Relaxed structures from a DFT study of W at the (11-22)[1-100] symmetric tilt grain boundary in hcp Ru

They can include metastable forms and reference structures, such as a clean host or a free molecule. Learned potentials proposed many of the starting structures, and made any amorphous part.

A bicrystal and its third vector (Ru175W), relaxed in r2SCAN:
176
Lattice="9.3673 5.0477 0 0 10.0955 -0.0001 0.0001 -0.0003 25.3867" pbc="T T T"
Ru 0.764 2.328 0
Ru 1.581 4.852 0
Ru 6.264 4.852 0.001
Ru 0.764 7.376 0
Ru 5.447 7.376 0
Ru 1.58 9.9 0
Ru 6.264 9.9 0
Ru 5.448 12.423 0
Ru 3.112 3.063 1.249
Ru 8.6 5.587 1.25
Ru 3.112 8.112 1.249
Ru 7.796 8.112 1.249
Ru 3.916 10.635 1.249
Ru 8.6 10.635 1.25
Ru 7.795 13.159 1.249
Ru 3.916 5.587 1.25
Ru 1.582 1.249 2.324
Ru 0.762 3.773 2.323
Ru 5.447 3.773 2.325
Ru 1.583 6.298 2.323
Ru 6.266 6.297 2.324
Ru 0.763 8.822 2.324
Ru 5.446 8.821 2.324
Ru 6.266 11.345 2.323
Ru 3.12 4.495 3.506
Ru 7.803 4.497 3.506
Ru 3.908 7.018 3.505
Ru 8.592 7.02 3.505
Ru 3.12 9.544 3.506
Ru 7.803 9.544 3.506
Ru 3.908 12.068 3.507
Ru 8.592 12.067 3.506
Ru 1.563 2.692 4.621
Ru 0.783 5.216 4.622
Ru 5.465 5.215 4.622
Ru 1.563 7.74 4.622
Ru 6.245 7.74 4.622
Ru 0.781 10.264 4.622
Ru 5.466 10.264 4.622
Ru 6.247 12.788 4.622
Ru 3.906 3.43 5.784
Ru 3.123 5.955 5.784
Ru 7.806 5.954 5.785
Ru 3.908 8.478 5.787
Ru 8.591 8.478 5.785
Ru 3.121 11.001 5.784
Ru 7.805 11.001 5.785
Ru 8.589 13.525 5.784
Ru 0.782 1.617 6.907
Ru 1.566 4.143 6.907
Ru 6.247 4.14 6.907
Ru 0.779 6.666 6.904
Ru 5.465 6.664 6.908
Ru 1.563 9.188 6.902
Ru 6.249 9.186 6.903
Ru 5.464 11.712 6.904
Ru 3.124 2.354 8.065
Ru 3.907 4.878 8.066
Ru 8.588 4.878 8.066
Ru 3.122 7.398 8.068
Ru 7.809 7.403 8.064
Ru 3.904 9.919 8.066
Ru 8.589 9.925 8.066
Ru 7.808 12.449 8.068
Ru 0.779 3.075 9.188
Ru 5.463 3.073 9.19
Ru 1.562 5.604 9.188
Ru 6.251 5.603 9.181
Ru 0.782 8.124 9.183
Ru 5.46 8.123 9.185
Ru 1.567 10.645 9.185
Ru 6.249 10.646 9.184
Ru 3.105 3.789 10.375
Ru 3.924 6.311 10.372
Ru 8.602 6.321 10.363
Ru 3.106 8.84 10.369
Ru 7.791 8.848 10.364
Ru 3.928 11.358 10.355
Ru 8.617 11.365 10.363
Ru 7.787 13.891 10.364
Ru 1.554 1.978 11.443
Ru 0.776 4.507 11.446
Ru 5.472 4.513 11.435
Ru 1.571 7.036 11.442
Ru 6.263 7.045 11.443
Ru 0.762 9.554 11.443
Ru 5.455 9.554 11.444
Ru 6.26 12.076 11.44
W 3.932 2.706 12.694
Ru 7.791 5.244 12.694
Ru 3.107 5.266 12.694
Ru 3.931 7.772 12.694
Ru 8.604 7.77 12.694
Ru 3.095 10.274 12.694
Ru 7.792 10.292 12.694
Ru 8.604 12.811 12.694
Ru 1.554 1.977 13.944
Ru 0.776 4.507 13.941
Ru 1.571 7.035 13.945
Ru 6.262 7.044 13.944
Ru 0.762 9.553 13.945
Ru 5.455 9.553 13.943
Ru 6.259 12.075 13.947
Ru 5.472 4.513 13.953
Ru 3.105 3.789 15.012
Ru 3.924 6.311 15.016
Ru 8.602 6.32 15.025
Ru 3.106 8.839 15.019
Ru 7.791 8.847 15.023
Ru 3.928 11.358 15.032
Ru 8.617 11.364 15.024
Ru 7.787 13.89 15.024
Ru 0.779 3.075 16.199
Ru 5.463 3.072 16.197
Ru 1.562 5.604 16.199
Ru 6.251 5.602 16.206
Ru 0.782 8.123 16.205
Ru 5.46 8.123 16.202
Ru 1.567 10.645 16.202
Ru 6.25 10.646 16.203
Ru 3.124 2.354 17.322
Ru 3.907 4.878 17.321
Ru 8.588 4.878 17.321
Ru 3.122 7.398 17.319
Ru 7.809 7.402 17.323
Ru 3.904 9.919 17.322
Ru 8.59 9.925 17.321
Ru 7.809 12.448 17.32
Ru 0.782 1.617 18.481
Ru 1.566 4.143 18.481
Ru 6.247 4.139 18.481
Ru 0.779 6.666 18.484
Ru 5.465 6.663 18.479
Ru 1.563 9.188 18.485
Ru 6.249 9.186 18.484
Ru 5.464 11.711 18.483
Ru 3.906 3.43 19.603
Ru 3.123 5.955 19.603
Ru 7.806 5.953 19.603
Ru 3.909 8.478 19.6
Ru 8.591 8.478 19.602
Ru 3.122 11 19.603
Ru 7.805 11.001 19.603
Ru 8.589 13.524 19.603
Ru 1.563 2.692 20.766
Ru 0.783 5.215 20.765
Ru 5.465 5.214 20.765
Ru 1.563 7.74 20.765
Ru 6.245 7.739 20.765
Ru 0.781 10.263 20.766
Ru 5.466 10.264 20.766
Ru 6.247 12.787 20.766
Ru 3.12 4.495 21.881
Ru 7.804 4.496 21.882
Ru 3.909 7.018 21.883
Ru 8.592 7.02 21.882
Ru 3.12 9.544 21.881
Ru 7.803 9.544 21.882
Ru 3.908 12.068 21.881
Ru 8.592 12.067 21.882
Ru 1.582 1.249 23.063
Ru 0.762 3.773 23.064
Ru 5.447 3.773 23.063
Ru 1.583 6.297 23.064
Ru 6.266 6.297 23.063
Ru 0.763 8.821 23.064
Ru 5.446 8.821 23.063
Ru 6.266 11.344 23.064
Ru 3.112 3.063 24.138
Ru 3.917 5.587 24.137
Ru 8.6 5.587 24.138
Ru 3.112 8.111 24.139
Ru 7.796 8.111 24.138
Ru 3.916 10.635 24.138
Ru 8.6 10.635 24.138
Ru 7.795 13.159 24.138

A bicrystal and its third vector (Ru43W), relaxed in r2SCAN:
44
Lattice="4.6836 0 -0.0001 0 5.0477 -0.0001 -0.0004 -0.0004 25.4165" pbc="T T T"
Ru 0.765 2.331 0.001
Ru 1.578 4.856 0
Ru 3.916 0.541 1.25
Ru 3.11 3.065 1.247
Ru 1.581 1.251 2.324
Ru 0.763 3.775 2.325
Ru 3.906 1.972 3.505
Ru 3.119 4.498 3.507
Ru 0.781 0.169 4.624
Ru 1.562 2.695 4.623
Ru 3.122 0.906 5.782
Ru 3.907 3.43 5.785
Ru 0.78 1.621 6.909
Ru 1.563 4.143 6.907
Ru 3.123 2.35 8.063
Ru 3.905 4.872 8.061
Ru 1.557 0.561 9.186
Ru 0.782 3.077 9.195
Ru 3.929 1.253 10.361
Ru 3.109 3.789 10.374
Ru 1.552 1.991 11.443
Ru 0.785 4.514 11.448
Ru 3.106 0.208 12.708
W 3.927 2.715 12.709
Ru 1.552 1.99 13.975
Ru 0.785 4.512 13.97
Ru 3.109 3.787 15.043
Ru 3.93 1.252 15.056
Ru 1.557 0.56 16.231
Ru 0.782 3.075 16.222
Ru 3.124 2.349 17.353
Ru 3.905 4.871 17.356
Ru 0.78 1.62 18.508
Ru 1.563 4.142 18.51
Ru 3.122 0.905 19.635
Ru 3.907 3.429 19.632
Ru 0.781 0.168 20.794
Ru 1.562 2.693 20.794
Ru 3.906 1.971 21.912
Ru 3.119 4.497 21.91
Ru 1.58 1.25 23.092
Ru 0.763 3.774 23.092
Ru 3.915 0.539 24.168
Ru 3.11 3.064 24.17
